Relaxed structures from a DFT study of these cases:
- tetrakis(dimethylamido)hafnium adsorbed on a full inhibitor layer of trimethoxy(propyl)silane (bound by Si(nPr)(OMe)3 + H* → SiC5H13O2* + CH4O; 2.0 per nm²) on amorphous TiO2 with 4.1 OH per nm²
- the reaction O-H* + Hf(NMe2)4 → O-Hf(NMe2)3* + HNMe2 (Hf(NMe2)4 = tetrakis(dimethylamido)hafnium) at a full inhibitor layer of trimethoxy(propyl)silane (bound by Si(nPr)(OMe)3 + H* → SiC5H13O2* + CH4O; 2.0 per nm²) on amorphous TiO2 with 4.1 OH per nm²
- the reaction O-[C5H13O2Si]* + Hf(NMe2)4 → O-Hf(NMe2)3* + [C5H13O2Si]NMe2 (Hf(NMe2)4 = tetrakis(dimethylamido)hafnium) at a full inhibitor layer of trimethoxy(propyl)silane (bound by Si(nPr)(OMe)3 + H* → SiC5H13O2* + CH4O; 2.0 per nm²) on amorphous TiO2 with 4.1 OH per nm²
- tetrakis(dimethylamido)hafnium adsorbed on a full inhibitor layer of trimethoxy(propyl)silane (bound by Si(nPr)(OMe)3 + H* → SiC5H13O2* + CH4O; 2.0 per nm²), less one molecule per cell, on amorphous TiO2 with 4.1 OH per nm²
- the reaction O-H* + Hf(NMe2)4 → O-Hf(NMe2)3* + HNMe2 (Hf(NMe2)4 = tetrakis(dimethylamido)hafnium) at a full inhibitor layer of trimethoxy(propyl)silane (bound by Si(nPr)(OMe)3 + H* → SiC5H13O2* + CH4O; 2.0 per nm²), less one molecule per cell, on amorphous TiO2 with 4.1 OH per nm²
- the reaction O-[C5H13O2Si]* + Hf(NMe2)4 → O-Hf(NMe2)3* + [C5H13O2Si]NMe2* (Hf(NMe2)4 = tetrakis(dimethylamido)hafnium) at a full inhibitor layer of trimethoxy(propyl)silane (bound by Si(nPr)(OMe)3 + H* → SiC5H13O2* + CH4O; 2.0 per nm²), less one molecule per cell, on amorphous TiO2 with 4.1 OH per nm²

They can include metastable forms and reference structures, such as a clean host or a free molecule. Learned potentials proposed many of the starting structures, and made any amorphous part.

A slab (C16H47HfN3O79Si2Ti36), relaxed in r2SCAN+rVV10 with the first 47 atoms held:
184
Lattice="13 0 0 -6.5 11.2583 0 0 0 32.5" pbc="T T F"
O 7.145 3.862 6
O -3.152 5.491 6.403
O 4.19 3.112 6.476
O 3.922 0.177 6.751
Ti 8.773 4.061 6.781
O -2.293 8.465 6.923
O 9.6 2.466 7.042
Ti 5.65 3.967 7.07
Ti -2.344 6.75 7.476
Ti 3.905 1.723 7.724
O 5.365 5.664 7.66
Ti -2.189 10.043 7.885
O -0.652 6.258 7.987
Ti 9.406 1.253 8.396
O 8.118 4.448 8.43
O 4.618 8.38 8.356
O 4.009 11.092 8.418
O 5.609 2.754 8.466
O 7.615 0.843 8.588
O 2.293 1.978 8.579
O -0.467 9.516 8.633
O -3.709 9.711 8.83
Ti 5.281 6.845 9.042
O 4.681 0.531 9.054
O -3.212 6.684 9.059
O 7.301 7.459 9.077
O 1.489 4.777 9.332
O 6.505 10.214 9.358
Ti 4.756 9.804 9.48
Ti 6.247 1.338 9.596
Ti 8.244 5.801 9.605
Ti 0.101 5.889 9.558
Ti -5.105 9.102 9.731
O 9.809 2.031 9.945
O 3.756 6.204 9.909
Ti 1.299 1.832 10.098
Ti 0.307 9.35 10.187
O 2.165 9.78 10.227
O -0.526 1.768 10.281
O 6.402 5.481 10.282
O 0.693 7.411 10.531
Ti 2.87 4.807 10.566
O -1.097 5.112 10.661
O 4.293 3.589 10.766
O 5.373 8.192 10.752
O -0.17 11.157 10.923
O 1.778 0.325 10.963
O 6.78 2.58 11.058
Ti 10.99 1.415 11.202
O 8.904 5.036 11.154
O 1.806 3.08 11.348
O -1.377 8.981 11.28
O 4.382 10.713 11.28
O -4.389 8.732 11.421
Ti 5.802 4.269 11.452
Ti -2.451 4.937 11.835
Ti 2.659 10.134 11.962
O 8.771 0.719 12.15
O 10.706 3.044 12.147
O 1.96 5.527 12.098
Ti 1.512 7.301 12.293
Ti -2.842 8.564 12.316
O 4.678 5.595 12.384
Ti 5.074 7.508 12.365
O 3.119 8.14 12.369
O 0.921 9.354 12.419
O -2.432 6.757 12.519
Ti -0.756 10.431 12.611
Ti 2.141 0.077 12.727
Ti 7.46 1.857 12.661
O -2.698 10.592 12.732
O 6.809 6.992 12.929
O 11.913 1.165 13.106
Ti 1.871 3.38 13.221
O 6.339 3.893 13.308
O 6.255 0.758 13.437
O 5.436 8.955 13.519
O 2.131 1.632 13.606
O -5.585 10.312 13.557
O -2.191 4.747 13.78
O 0.456 6.857 13.835
Ti -1.445 2.974 13.88
H 0.182 5.927 13.916
O 0.27 3.67 13.976
O -3.752 8.175 14.043
Ti 7.339 8.355 13.961
O -1.139 9.187 14.011
Ti 5.349 10.788 13.993
O 8.383 2.601 14.104
O 3.485 10.564 14.112
O 3.245 4.008 14.238
Ti 4.775 4.947 14.215
Ti -2.92 6.42 14.418
O 4.38 6.655 14.738
H 7.102 0.364 14.929
Ti 7.491 4.143 15.048
O 8.541 5.594 14.997
H 3.999 1.431 15.233
Ti -0.327 8.218 15.247
O 1.468 8.798 15.214
O 10.788 2.428 15.382
O -1.633 6.857 15.546
H -3.804 10.574 15.456
O 7.82 0.328 15.587
O 6.851 7.983 15.641
H 5.063 0.089 15.694
O 5.877 4.622 15.682
O 5.928 11.078 15.669
Ti 9.058 1.849 15.778
Ti 2.642 10.007 15.769
C 4.232 0.712 16.022
H 1.534 5.264 16.102
Ti 5.121 7.588 16.15
H 1.714 1.563 16.306
O 4.073 9.035 16.332
C -3.477 11.109 16.354
O 8.168 3.181 16.526
H 2.158 6.792 16.741
O 9.765 0.437 16.879
C 1.871 0.679 16.939
H 4.56 1.275 16.898
O -0.614 9.065 16.865
C 1.54 5.921 16.985
H 0.506 6.279 17.14
H -3.177 10.326 17.056
Si -6.299 11.157 17.099
H 10.676 0.563 17.23
H -4.659 8.53 17.524
H 1.098 3.403 17.655
O 4.975 6.736 17.709
H 4.809 3.55 17.791
O 1.808 9.583 17.826
H 2.17 1.077 17.919
O 6.684 9.731 17.896
O 12.174 0.875 17.959
N 2.034 5.232 18.161
Si 0.183 9.424 18.214
H 6.389 0.533 18.258
C 7.79 8.964 18.359
C 1.208 4.095 18.502
H -1.422 7.027 18.484
H 3.696 9.384 18.623
H 6.119 3.012 18.838
C 5.036 3.207 18.808
H 0.192 4.405 18.791
C 2.723 9.766 18.929
H -1.54 10.994 18.857
C -0.446 11.006 18.949
H 4.517 2.248 18.957
Hf 3.778 5.838 19.004
H 7.394 8.153 18.97
H -4.536 9.574 18.968
H 2.805 10.828 19.161
H 1.649 3.545 19.338
O 0.152 8.158 19.251
C 12.228 0.982 19.375
C -1.002 7.352 19.441
H 0.169 1.437 19.694
H 11.406 1.622 19.695
N 4.626 4.187 19.795
H 2.368 9.201 19.79
H 5.628 11.257 19.844
H -0.708 6.474 20.017
H -1.773 7.894 20.001
C 6.435 0.111 20.391
H 7.519 0.059 20.525
H 5.384 7.732 20.472
H 6.164 1.156 20.569
N 3.435 6.956 20.659
C 4.916 3.777 21.146
H 1.479 6.383 21.127
C 4.522 7.779 21.147
H 4.23 8.84 21.224
H 5.993 3.613 21.302
H -0.439 9.453 21.346
H -1.833 10.539 21.33
H 4.411 2.832 21.4
C -0.745 10.497 21.438
C 2.28 7.008 21.524
H 1.881 8.031 21.619
H 4.583 4.539 21.853
H 4.861 7.464 22.145
H -0.501 10.832 22.448
H 2.523 6.66 22.539

A molecule (C7H19NO2Si), relaxed in r2SCAN+rVV10:
30
C7H19NO2Si
Si 0.356 -0.487 0.048
C -1.944 1.349 -1.641
C -1.685 -0.121 -1.954
C -0.229 -0.544 -1.719
H -1.775 1.567 -0.585
H -1.279 1.993 -2.221
H -2.972 1.629 -1.88
H -2.351 -0.74 -1.345
H -1.956 -0.318 -2.996
H -0.07 -1.567 -2.076
H 0.439 0.077 -2.328
C 2.634 -1.386 1.12
O 1.791 -1.288 -0.017
H 3.514 -1.965 0.842
H 2.129 -1.891 1.95
H 2.952 -0.397 1.463
C -1.044 -2.599 0.886
O -0.706 -1.233 1.056
H -1.716 -2.886 1.694
H -1.553 -2.77 -0.068
H -0.155 -3.237 0.923
C -0.217 1.62 1.823
N 0.562 1.057 0.742
C 1.451 2.009 0.112
H 0.437 1.987 2.625
H -0.824 2.471 1.482
H -0.882 0.867 2.24
H 0.9 2.849 -0.335
H 2.032 1.529 -0.679
H 2.161 2.427 0.837

A slab (C18H54HfN4O79Si2Ti36), relaxed in r2SCAN+rVV10 with the first 47 atoms held:
194
Lattice="13 0 0 -6.5 11.2583 0 0 0 32.5" pbc="T T F"
O 7.145 3.862 6
O -3.152 5.491 6.403
O 4.19 3.112 6.476
O 3.922 0.177 6.751
Ti 8.773 4.061 6.781
O -2.293 8.465 6.923
O 9.6 2.466 7.042
Ti 5.65 3.967 7.07
Ti -2.344 6.75 7.476
Ti 3.905 1.723 7.724
O 5.365 5.664 7.66
Ti -2.189 10.043 7.885
O -0.652 6.258 7.987
Ti 9.406 1.253 8.396
O 8.118 4.448 8.43
O 4.618 8.38 8.356
O 4.009 11.092 8.418
O 5.609 2.754 8.466
O 7.615 0.843 8.588
O 2.293 1.978 8.579
O -0.467 9.516 8.633
O -3.709 9.711 8.83
Ti 5.281 6.845 9.042
O 4.681 0.531 9.054
O -3.212 6.684 9.059
O 7.301 7.459 9.077
O 1.489 4.777 9.332
O 6.505 10.214 9.358
Ti 4.756 9.804 9.48
Ti 6.247 1.338 9.596
Ti 8.244 5.801 9.605
Ti 0.101 5.889 9.558
Ti -5.105 9.102 9.731
O 9.809 2.031 9.945
O 3.756 6.204 9.909
Ti 1.299 1.832 10.098
Ti 0.307 9.35 10.187
O 2.165 9.78 10.227
O -0.526 1.768 10.281
O 6.402 5.481 10.282
O 0.693 7.411 10.531
Ti 2.87 4.807 10.566
O -1.097 5.112 10.661
O 4.293 3.589 10.766
O 5.373 8.192 10.752
O -0.17 11.157 10.923
O 1.778 0.325 10.963
O 6.779 2.572 11.052
Ti 10.989 1.411 11.198
O 8.892 5.04 11.156
O -1.378 8.986 11.293
O 4.382 10.708 11.29
O 1.813 3.074 11.35
Ti 5.811 4.261 11.445
O -4.387 8.719 11.411
Ti -2.46 4.945 11.828
Ti 2.65 10.131 11.965
O 10.69 3.053 12.124
O 1.975 5.517 12.101
O 8.753 0.708 12.154
Ti 1.519 7.296 12.286
Ti -2.855 8.564 12.317
O 4.71 5.593 12.405
Ti 5.092 7.513 12.371
O 3.123 8.131 12.37
O 0.922 9.349 12.422
O -2.436 6.76 12.524
Ti -0.766 10.426 12.618
Ti 2.123 0.081 12.73
Ti 7.434 1.846 12.667
O -2.715 10.582 12.751
O 6.826 7.029 12.956
O 11.879 1.176 13.085
Ti 1.866 3.382 13.218
O 6.383 3.865 13.288
O -5.678 10.321 13.442
O 6.229 0.757 13.458
O 2.094 1.63 13.625
O 5.39 8.934 13.559
O -2.231 4.741 13.772
O 0.446 6.843 13.808
Ti -1.468 2.984 13.851
O 0.245 3.695 13.927
H 0.165 5.914 13.878
O -3.751 8.188 14.048
Ti 7.333 8.405 13.989
O -1.11 9.21 14.042
Ti 5.32 10.792 13.962
O 8.399 2.554 14.109
O 3.472 10.548 14.139
O 3.256 3.984 14.236
Ti 4.79 4.92 14.216
Ti -2.937 6.427 14.418
O 4.407 6.574 14.83
H 7.084 0.307 15.009
Ti 7.527 4.1 15.039
O 8.532 5.582 14.998
Ti -0.309 8.189 15.243
O 1.497 8.703 15.25
O 10.787 2.413 15.359
O -1.608 6.825 15.515
O 7.825 0.279 15.64
O 5.91 11.176 15.638
H 3.615 0.715 15.651
O 5.898 4.511 15.675
O 6.845 8.068 15.666
Ti 9.073 1.789 15.767
Ti 2.66 9.929 15.808
H -2.564 10.231 15.787
H 0.497 2.532 16.049
O -4.525 10.743 15.984
Ti 5.171 7.553 16.218
C -3.153 11.054 16.184
O 4.075 8.991 16.421
O 8.186 3.118 16.525
Si 0.669 0.202 16.647
H 10.852 0.339 16.818
O 9.882 0.37 16.834
H 2.032 2.219 16.781
C 0.958 2.031 16.905
H 4.295 2.594 16.919
O -0.583 8.99 16.89
H -3.878 7.588 17.026
H -2.911 11.171 17.246
H -3.019 5.287 17.337
H 5.96 2.482 17.527
H 4.705 4.695 17.474
H -1.621 2.935 17.672
O 5.34 6.677 17.724
C 4.933 2.725 17.797
H -0.173 6.261 17.849
O 1.789 9.624 17.848
H 1.571 6.632 18.012
C -4.302 7.51 18.039
O 6.727 10.724 18.047
H 0.685 3.779 18.116
H 7.821 8.161 18.057
C 0.468 2.708 18.195
N 4.842 4.11 18.295
C 9.533 5.305 18.342
Si 0.211 9.207 18.271
N 8.356 6.146 18.379
C -1.017 2.547 18.494
C 0.612 6.58 18.545
H 11.716 1.498 18.646
H 4.591 2.034 18.567
H 9.288 4.279 18.613
H 3.69 9.538 18.638
H 2.757 3.947 18.722
H -3.546 7.912 18.734
H 5.904 0.166 18.794
H 1.917 0.269 19
H -2.687 5.675 19.031
C 2.692 9.817 18.964
H 1.049 2.349 19.051
Hf 6.519 5.621 19.11
O 0.283 7.827 19.142
C 3.683 4.303 19.182
H -2.579 9.915 19.181
C -5.431 10.858 19.186
H 0.695 5.837 19.338
H 2.681 10.865 19.265
H -1.292 3.095 19.397
H 3.578 5.365 19.414
C -0.51 10.498 19.375
H 5.885 8.576 19.454
H -5.035 9.882 19.47
H 2.386 9.176 19.793
H 0.49 0.005 20.02
H 5.864 2.342 20.033
C -1.862 10.109 19.984
H 3.848 3.758 20.113
H 0.205 10.719 20.176
H 7.558 1.964 20.35
N 7.089 4.023 20.29
H 3.904 0.855 20.406
C 5.744 8.264 20.49
H -1.754 9.163 20.521
C 6.738 2.663 20.59
N 5.934 6.838 20.644
H 4.728 8.565 20.792
C -2.418 11.168 20.927
H 9.087 3.797 20.973
H 8.491 5.462 20.967
C 8.199 4.423 21.146
H 6.443 8.837 21.12
H -3.364 10.851 21.373
H 4.783 0.116 21.739
H 6.516 2.526 21.662
C 5.696 6.446 22.017
H 5.796 5.367 22.133
H 7.935 4.333 22.211
H 4.681 6.731 22.337
H 6.396 6.934 22.714

A slab (C18H54HfN4O79Si2Ti36), relaxed in r2SCAN+rVV10 with the first 47 atoms held:
194
Lattice="13 0 0 -6.5 11.2583 0 0 0 32.5" pbc="T T F"
O 7.145 3.862 6
O -3.152 5.491 6.403
O 4.19 3.112 6.476
O 3.922 0.177 6.751
Ti 8.773 4.061 6.781
O -2.293 8.465 6.923
O 9.6 2.466 7.042
Ti 5.65 3.967 7.07
Ti -2.344 6.75 7.476
Ti 3.905 1.723 7.724
O 5.365 5.664 7.66
Ti -2.189 10.043 7.885
O -0.652 6.258 7.987
Ti 9.406 1.253 8.396
O 8.118 4.448 8.43
O 4.618 8.38 8.356
O 4.009 11.092 8.418
O 5.609 2.754 8.466
O 7.615 0.843 8.588
O 2.293 1.978 8.579
O -0.467 9.516 8.633
O -3.709 9.711 8.83
Ti 5.281 6.845 9.042
O 4.681 0.531 9.054
O -3.212 6.684 9.059
O 7.301 7.459 9.077
O 1.489 4.777 9.332
O 6.505 10.214 9.358
Ti 4.756 9.804 9.48
Ti 6.247 1.338 9.596
Ti 8.244 5.801 9.605
Ti 0.101 5.889 9.558
Ti -5.105 9.102 9.731
O 9.809 2.031 9.945
O 3.756 6.204 9.909
Ti 1.299 1.832 10.098
Ti 0.307 9.35 10.187
O 2.165 9.78 10.227
O -0.526 1.768 10.281
O 6.402 5.481 10.282
O 0.693 7.411 10.531
Ti 2.87 4.807 10.566
O -1.097 5.112 10.661
O 4.293 3.589 10.766
O 5.373 8.192 10.752
O -0.17 11.157 10.923
O 1.778 0.325 10.963
O 6.785 2.574 11.066
Ti 10.991 1.416 11.198
O 8.899 5.047 11.159
O 1.811 3.08 11.344
O -1.378 8.981 11.289
O 4.381 10.715 11.279
Ti 5.806 4.263 11.445
O -4.391 8.735 11.422
Ti -2.453 4.949 11.833
Ti 2.661 10.126 11.964
O 10.689 3.055 12.137
O 1.968 5.524 12.102
O 8.768 0.71 12.167
Ti 1.517 7.301 12.293
Ti -2.849 8.569 12.321
O 4.693 5.595 12.366
Ti 5.087 7.516 12.375
O 3.124 8.144 12.364
O 0.923 9.353 12.423
O -2.429 6.764 12.527
Ti -0.755 10.43 12.617
Ti 2.146 0.08 12.732
Ti 7.458 1.848 12.673
O -2.699 10.587 12.74
O 6.816 7.002 12.958
O 11.912 1.182 13.068
Ti 1.883 3.389 13.211
O 6.331 3.892 13.317
O 6.242 0.758 13.453
O 5.458 8.975 13.508
O 2.164 1.64 13.604
O -5.559 10.324 13.602
O -2.18 4.756 13.777
O 0.46 6.874 13.83
Ti -1.444 2.985 13.853
O 0.271 3.674 13.936
H 0.186 5.945 13.916
Ti 7.33 8.365 14.004
O -1.128 9.207 14.03
Ti 5.348 10.818 13.973
O 8.38 2.603 14.11
O -3.754 8.169 14.056
O 3.499 10.54 14.13
O 3.261 4.019 14.229
Ti 4.784 4.954 14.191
Ti -2.903 6.427 14.427
O 4.362 6.688 14.651
H 7.127 0.343 14.91
Ti 7.498 4.146 15.048
O 8.56 5.582 14.994
Ti -0.32 8.241 15.27
O 1.491 8.768 15.255
O 10.782 2.435 15.355
O 12.407 0 15.606
O 7.861 0.316 15.552
O -1.604 6.86 15.551
O 5.886 4.685 15.683
O 6.79 7.987 15.671
Ti 9.075 1.844 15.788
Ti 2.655 9.994 15.797
H 2.891 0.076 15.877
H 1.642 2.145 15.946
Ti 5.057 7.558 16.109
H -3.538 9.577 16.144
O 4.104 9.043 16.406
O 8.169 3.182 16.522
C -3.722 10.539 16.623
H 0.175 2.781 16.654
C 0.994 2.075 16.827
Si 0.309 0.363 16.922
O 9.785 0.417 16.886
O -0.612 9.103 16.875
H 3.15 3.854 17.091
O -5.021 10.533 17.209
H 10.661 0.382 17.326
H 5.71 0.955 17.334
H -3.807 7.173 17.322
H -2.974 10.686 17.404
H 10.605 3.607 17.538
H 5.255 5.676 17.575
O 4.929 6.585 17.633
H 1.67 4.614 17.667
O 1.763 9.633 17.843
C 2.427 3.863 17.911
H 7.304 1.107 18.022
H 7.651 7.659 18.043
C 1.785 2.49 18.075
H -1.972 5.211 18.143
H 8.141 5.953 18.053
H -0.061 6.594 18.071
O 12.231 0.213 18.16
C 8.509 6.985 18.166
C 6.246 1.026 18.287
H 2.563 1.747 18.287
Si 0.133 9.466 18.26
H 5.975 3.17 18.392
C -2.038 4.156 18.422
H -1.018 3.793 18.633
H 3.627 9.395 18.675
H 2.945 4.187 18.816
H -2.614 8.748 18.774
H 1.12 2.492 18.947
H 1.514 6.842 18.873
H 9.384 2.062 18.99
C 5.826 2.29 19.022
C 0.428 6.92 18.996
C 2.657 9.788 18.967
C -0.467 11.002 19.098
H 6.088 9.716 19.221
H 2.745 10.845 19.224
H 4.772 2.25 19.312
O 0.047 8.247 19.339
N -3.827 7.172 19.441
C 6.01 10.794 19.384
H -1.526 10.875 19.352
N 10.082 3.976 19.555
C -3.312 8.51 19.589
H -4.116 9.261 19.552
C 9.854 2.58 19.842
H 0.11 6.257 19.801
H 2.273 9.225 19.819
H -6.054 11.15 19.821
H 6.42 2.432 19.929
H 6.228 6.228 19.936
H 10.795 2.05 20.062
H 5.194 11.001 20.076
H 0.054 11.079 20.06
H 5.396 4.762 20.476
H -2.771 8.612 20.531
Hf 9.217 5.508 20.585
H 9.192 2.46 20.706
C 6.081 5.565 20.791
N 7.343 5.039 21.265
H 5.56 6.141 21.573
H -0.943 4.642 21.716
H 6.547 3.288 22.164
N -2.593 5.835 22.197
C 7.162 4.168 22.408
C -1.284 5.311 22.509
H -0.54 6.116 22.619
H 8.126 3.808 22.781
H -4.09 7.085 22.986
H 6.663 4.688 23.241
C -3.093 6.707 23.241
H -2.438 7.577 23.396
H -1.286 4.743 23.453
H -3.178 6.184 24.206

A slab (C18H54HfN4O79Si2Ti36), relaxed in r2SCAN+rVV10 with the first 47 atoms held:
194
Lattice="13 0 0 -6.5 11.2583 0 0 0 32.5" pbc="T T F"
O 7.145 3.862 6
O -3.152 5.491 6.403
O 4.19 3.112 6.476
O 3.922 0.177 6.751
Ti 8.773 4.061 6.781
O -2.293 8.465 6.923
O 9.6 2.466 7.042
Ti 5.65 3.967 7.07
Ti -2.344 6.75 7.476
Ti 3.905 1.723 7.724
O 5.365 5.664 7.66
Ti -2.189 10.043 7.885
O -0.652 6.258 7.987
Ti 9.406 1.253 8.396
O 8.118 4.448 8.43
O 4.618 8.38 8.356
O 4.009 11.092 8.418
O 5.609 2.754 8.466
O 7.615 0.843 8.588
O 2.293 1.978 8.579
O -0.467 9.516 8.633
O -3.709 9.711 8.83
Ti 5.281 6.845 9.042
O 4.681 0.531 9.054
O -3.212 6.684 9.059
O 7.301 7.459 9.077
O 1.489 4.777 9.332
O 6.505 10.214 9.358
Ti 4.756 9.804 9.48
Ti 6.247 1.338 9.596
Ti 8.244 5.801 9.605
Ti 0.101 5.889 9.558
Ti -5.105 9.102 9.731
O 9.809 2.031 9.945
O 3.756 6.204 9.909
Ti 1.299 1.832 10.098
Ti 0.307 9.35 10.187
O 2.165 9.78 10.227
O -0.526 1.768 10.281
O 6.402 5.481 10.282
O 0.693 7.411 10.531
Ti 2.87 4.807 10.566
O -1.097 5.112 10.661
O 4.293 3.589 10.766
O 5.373 8.192 10.752
O -0.17 11.157 10.923
O 1.778 0.325 10.963
O 6.783 2.574 11.068
Ti 10.991 1.416 11.2
O 8.897 5.039 11.155
O 1.808 3.082 11.342
O -1.382 8.982 11.273
O 4.379 10.716 11.28
Ti 5.805 4.266 11.448
O -4.386 8.744 11.423
Ti -2.455 4.942 11.83
Ti 2.662 10.122 11.96
O 10.692 3.051 12.14
O 1.969 5.522 12.102
O 8.769 0.704 12.168
Ti 1.52 7.302 12.29
Ti -2.84 8.572 12.32
O 4.7 5.605 12.373
Ti 5.095 7.525 12.38
O 3.126 8.149 12.371
O 0.921 9.352 12.42
O -2.439 6.762 12.517
Ti -0.758 10.435 12.608
Ti 2.148 0.088 12.733
Ti 7.46 1.843 12.671
O -2.695 10.601 12.728
O 6.818 7.02 12.959
O 11.9 1.18 13.088
Ti 1.879 3.4 13.209
O 6.331 3.894 13.319
O 6.243 0.753 13.454
O 5.457 8.99 13.515
O 2.171 1.652 13.598
O -5.55 10.338 13.623
O -2.189 4.752 13.773
O 0.465 6.869 13.822
Ti -1.453 2.984 13.868
O 0.262 3.673 13.935
H 0.192 5.941 13.911
Ti 7.336 8.387 14.007
O -1.155 9.176 13.985
Ti 5.338 10.823 14.003
O 8.383 2.592 14.108
O -3.756 8.171 14.055
O 3.254 4.035 14.226
Ti 4.785 4.96 14.2
O 3.496 10.549 14.168
Ti -2.914 6.425 14.413
O 4.388 6.693 14.681
H 7.119 0.343 14.911
Ti 7.493 4.136 15.041
O 8.544 5.579 14.964
Ti -0.337 8.239 15.241
O 1.471 8.772 15.251
O 10.781 2.443 15.384
O -1.599 6.849 15.523
O 7.846 0.313 15.56
O 5.901 11.251 15.642
O 5.882 4.66 15.688
O 6.806 8.023 15.681
Ti 9.072 1.838 15.795
Ti 2.634 9.99 15.82
H 1.667 2.081 15.926
Ti 5.08 7.578 16.134
H -3.588 11.243 16.121
H -3.767 9.475 16.217
O 4.077 9.032 16.436
O 8.165 3.179 16.517
H 0.23 2.793 16.624
C 1.027 2.066 16.815
O -0.667 9.124 16.826
C -3.828 10.404 16.786
O 9.739 0.417 16.924
Si 0.268 0.387 16.97
H 3.239 3.796 17
H 8.748 6.987 17.187
H 5.629 0.944 17.319
H 10.614 0.403 17.376
O -5.121 10.531 17.367
H 1.781 4.614 17.557
H 5.385 5.696 17.574
H -3.082 10.367 17.582
O 5.024 6.592 17.652
C 2.52 3.852 17.822
H -2.995 5.868 17.757
H -2.755 7.619 17.898
O 1.695 9.59 17.856
H 7.227 1.099 18
C 1.845 2.502 18.038
C -3.501 6.813 17.972
H -0.406 6.573 18.061
O 12.134 0.332 18.166
Si 0.05 9.454 18.231
C 6.171 1.015 18.269
H 2.606 1.746 18.264
H 5.878 3.159 18.387
H 10.347 2.772 18.563
H 3.052 4.192 18.714
H 3.558 9.408 18.708
H 1.197 6.691 18.845
H 1.195 2.553 18.919
H 7.29 8.103 18.894
C 5.75 2.272 19.014
C 0.124 6.869 18.974
C 2.567 9.749 18.997
H 8.701 3.159 19.084
C -0.537 10.988 19.078
H 4.701 2.22 19.321
N 8.889 6.767 19.278
O -0.128 8.233 19.296
H 2.605 10.801 19.287
H -1.595 10.86 19.337
C 9.699 2.894 19.447
H -4.237 8.873 19.514
C 5.895 11.209 19.515
C 8.138 7.969 19.582
H 6.078 10.134 19.578
H -0.242 6.254 19.797
H 2.197 9.143 19.827
H 0.263 0.482 19.912
H 9.626 1.904 19.933
H 6.354 2.415 19.914
H -0.747 3.492 19.967
H -0.012 11.062 20.039
H 11.52 0.212 20.111
H 5.978 6.087 20.234
N 10.215 3.901 20.347
H 5.227 4.543 20.649
H 7.734 7.927 20.605
C -1.456 3.578 20.808
Hf 9.023 5.489 20.83
C 5.881 5.344 21.029
H -2.093 7.884 21.079
H -1.429 2.615 21.345
N 7.176 4.831 21.421
H -1.088 4.35 21.487
H 5.352 5.816 21.874
H 6.427 2.976 22.121
C -2.161 7.623 22.138
N -3.006 6.462 22.331
C 7.065 3.814 22.444
H -1.136 7.442 22.498
H 8.049 3.395 22.686
H -2.544 8.5 22.683
H 6.631 4.206 23.378
C -3.126 6.11 23.728
H 9.22 5.242 23.858
H -2.149 5.859 24.17
H -3.551 6.933 24.325
